Relaxed surfaces of Ta24Ti8CuHg7 (P4mm)

Miller indices refer to the conventional cell with roughly a = 6.6 Å, c = 16.7 Å. A slab's termination, or an adsorbate's site, needn't be the most stable one. Unless it was free, the lattice is the bulk crystal's, which may come from another functional.

A (001) slab (1 Cu, 7 Hg, 24 Ta and 8 Ti atoms), relaxed in RPBE with the first 28 atoms held:
40
Lattice="6.6887 0 0 0 6.6887 0 0 0 29.8163" pbc="T T F"
Hg 3.344 0 6.03
Hg 0 3.344 6.03
Hg 3.344 3.344 6.057
Cu 0 0 6.484
Ti 1.66 1.66 7.885
Ti 5.028 1.66 7.885
Ti 1.66 5.028 7.885
Ti 5.028 5.028 7.885
Ta 3.344 3.344 9.444
Ta 0 0 9.473
Ta 3.344 0 9.468
Ta 0 3.344 9.468
Ta 1.677 1.677 11.099
Ta 5.011 1.677 11.099
Ta 1.677 5.011 11.099
Ta 5.011 5.011 11.099
Ta 0 0 12.786
Ta 3.344 0 12.779
Ta 0 3.344 12.779
Ta 3.344 3.344 12.776
Ta 1.673 1.673 14.46
Ta 5.016 1.673 14.46
Ta 1.673 5.016 14.46
Ta 5.016 5.016 14.46
Ta 0 0 16.144
Ta 3.344 0 16.144
Ta 0 3.344 16.144
Ta 3.344 3.344 16.146
Ta 1.672 1.672 17.766
Ta 5.017 1.672 17.766
Ta 1.672 5.017 17.766
Ta 5.017 5.017 17.766
Ti 0 0 19.352
Ti 3.344 0 19.352
Ti 0 3.344 19.352
Ti 3.344 3.344 19.351
Hg 1.672 1.672 21.205
Hg 5.016 1.672 21.205
Hg 1.672 5.016 21.205
Hg 5.016 5.016 21.205

A (001) slab with H added as an adsorbate (1 Cu, 1 H, 7 Hg, 24 Ta and 8 Ti atoms), relaxed in RPBE with the first 28 atoms held:
41
Lattice="6.6887 0 0 0 6.6887 0 0 0 29.8163" pbc="T T F"
Hg 1.673 1.673 6.101
Hg 5.016 1.673 6.101
Hg 1.673 5.016 6.101
Hg 5.016 5.016 6.101
Ti 0 0 7.963
Ti 3.344 0 7.956
Ti 0 3.344 7.956
Ti 3.344 3.344 7.952
Ta 1.678 1.678 9.537
Ta 5.011 1.678 9.537
Ta 1.678 5.011 9.537
Ta 5.011 5.011 9.537
Ta 0 0 11.173
Ta 3.344 0 11.172
Ta 0 3.344 11.172
Ta 3.344 3.344 11.171
Ta 1.673 1.673 12.856
Ta 5.016 1.673 12.856
Ta 1.673 5.016 12.856
Ta 5.016 5.016 12.856
Ta 0 0 14.531
Ta 3.344 0 14.537
Ta 0 3.344 14.537
Ta 3.344 3.344 14.54
Ta 1.677 1.677 16.217
Ta 5.011 1.677 16.217
Ta 1.677 5.011 16.217
Ta 5.011 5.011 16.217
Ta 3.355 0.002 17.821
Ta 6.677 0 17.849
Ta 0.035 3.345 17.848
Ta 3.317 3.344 17.835
Ti 4.988 1.706 19.379
Ti 4.983 4.985 19.378
Ti 1.737 1.516 19.524
Ti 1.741 5.177 19.524
Cu 6.578 6.682 20.79
H 1.569 0.002 20.93
Hg 0.049 3.357 21.202
Hg 3.327 3.345 21.27
Hg 3.908 0.005 21.469

A (001) slab with H added as an adsorbate (1 Cu, 1 H, 7 Hg, 24 Ta and 8 Ti atoms), relaxed in RPBE with the first 28 atoms held:
41
Lattice="6.6887 0 0 0 6.6887 0 0 0 29.8163" pbc="T T F"
Hg 1.673 1.673 6.101
Hg 5.016 1.673 6.101
Hg 1.673 5.016 6.101
Hg 5.016 5.016 6.101
Ti 0 0 7.963
Ti 3.344 0 7.956
Ti 0 3.344 7.956
Ti 3.344 3.344 7.952
Ta 1.678 1.678 9.537
Ta 5.011 1.678 9.537
Ta 1.678 5.011 9.537
Ta 5.011 5.011 9.537
Ta 0 0 11.173
Ta 3.344 0 11.172
Ta 0 3.344 11.172
Ta 3.344 3.344 11.171
Ta 1.673 1.673 12.856
Ta 5.016 1.673 12.856
Ta 1.673 5.016 12.856
Ta 5.016 5.016 12.856
Ta 0 0 14.531
Ta 3.344 0 14.537
Ta 0 3.344 14.537
Ta 3.344 3.344 14.54
Ta 1.677 1.677 16.217
Ta 5.011 1.677 16.217
Ta 1.677 5.011 16.217
Ta 5.011 5.011 16.217
Ta 3.334 0.012 17.834
Ta 0.012 3.334 17.834
Ta 3.337 3.337 17.822
Ta 0.004 0.004 17.878
Ti 5.004 1.716 19.398
Ti 1.716 5.004 19.398
Ti 5.004 5.004 19.395
Ti 1.675 1.675 19.551
Cu 6.679 6.679 20.774
Hg 3.662 0.012 21.33
Hg 3.399 3.399 21.318
Hg 0.012 3.662 21.33
H 1.091 1.091 21.36

A (001) slab with OH added as an adsorbate (1 Cu, 1 H, 7 Hg, 1 O, 24 Ta and 8 Ti atoms), relaxed in RPBE with the first 28 atoms held:
42
Lattice="6.6887 0 0 0 6.6887 0 0 0 29.8163" pbc="T T F"
Hg 1.673 1.673 6.101
Hg 5.016 1.673 6.101
Hg 1.673 5.016 6.101
Hg 5.016 5.016 6.101
Ti 0 0 7.963
Ti 3.344 0 7.956
Ti 0 3.344 7.956
Ti 3.344 3.344 7.952
Ta 1.678 1.678 9.537
Ta 5.011 1.678 9.537
Ta 1.678 5.011 9.537
Ta 5.011 5.011 9.537
Ta 0 0 11.173
Ta 3.344 0 11.172
Ta 0 3.344 11.172
Ta 3.344 3.344 11.171
Ta 1.673 1.673 12.856
Ta 5.016 1.673 12.856
Ta 1.673 5.016 12.856
Ta 5.016 5.016 12.856
Ta 0 0 14.531
Ta 3.344 0 14.537
Ta 0 3.344 14.537
Ta 3.344 3.344 14.54
Ta 1.677 1.677 16.217
Ta 5.011 1.677 16.217
Ta 1.677 5.011 16.217
Ta 5.011 5.011 16.217
Ta 0.012 3.36 17.838
Ta 3.33 3.353 17.82
Ta 3.328 6.681 17.844
Ta 0.006 6.682 17.879
Ti 1.729 1.706 19.379
Ti 5.011 1.721 19.375
Ti 4.967 4.954 19.38
Ti 1.66 5.008 19.578
Cu 6.582 0.076 20.703
Hg 3.853 0.008 21.407
Hg 3.544 3.241 21.37
O 1.037 5.304 21.496
Hg 0.079 2.649 21.599
H 1.554 5.48 22.299

A (001) slab (1 Cu, 7 Hg, 24 Ta and 8 Ti atoms), relaxed in RPBE with the first 28 atoms held:
40
Lattice="6.6887 0 0 0 6.6887 0 0 0 29.8163" pbc="T T F"
Hg 1.673 1.673 6.101
Hg 5.016 1.673 6.101
Hg 1.673 5.016 6.101
Hg 5.016 5.016 6.101
Ti 0 0 7.963
Ti 3.344 0 7.956
Ti 0 3.344 7.956
Ti 3.344 3.344 7.952
Ta 1.678 1.678 9.537
Ta 5.011 1.678 9.537
Ta 1.678 5.011 9.537
Ta 5.011 5.011 9.537
Ta 0 0 11.173
Ta 3.344 0 11.172
Ta 0 3.344 11.172
Ta 3.344 3.344 11.171
Ta 1.673 1.673 12.856
Ta 5.016 1.673 12.856
Ta 1.673 5.016 12.856
Ta 5.016 5.016 12.856
Ta 0 0 14.531
Ta 3.344 0 14.537
Ta 0 3.344 14.537
Ta 3.344 3.344 14.54
Ta 1.677 1.677 16.217
Ta 5.011 1.677 16.217
Ta 1.677 5.011 16.217
Ta 5.011 5.011 16.217
Ta 3.345 0 17.832
Ta 3.345 3.344 17.837
Ta 6.688 3.345 17.832
Ta 6.688 0 17.865
Ti 1.674 1.671 19.429
Ti 5.014 1.673 19.429
Ti 1.671 5.018 19.43
Ti 5.017 5.016 19.43
Cu 6.686 0.004 20.822
Hg 3.347 0 21.294
Hg 0.001 3.343 21.291
Hg 3.343 3.346 21.278
